Relaxed crystal structures

Mn3Sn2S2 (R-3m), relaxed in r2SCAN:
{"group": "R-3m", "cell": {"a": 5.918, "c": 13.433}, "sites": [["Mn", "9d", 0.5, 0, 0.5], ["Sn", "3a", 0, 0, 0], ["Sn", "3b", 0, 0, 0.5], ["S", "6c", 0, 0, 0.2814]]}

Fe3Sn2S2 (R-3m), relaxed in r2SCAN:
{"group": "R-3m", "cell": {"a": 5.5, "c": 13.636}, "sites": [["Fe", "9d", 0.5, 0, 0.5], ["Sn", "3a", 0, 0, 0], ["Sn", "3b", 0, 0, 0.5], ["S", "6c", 0, 0, 0.2839]]}
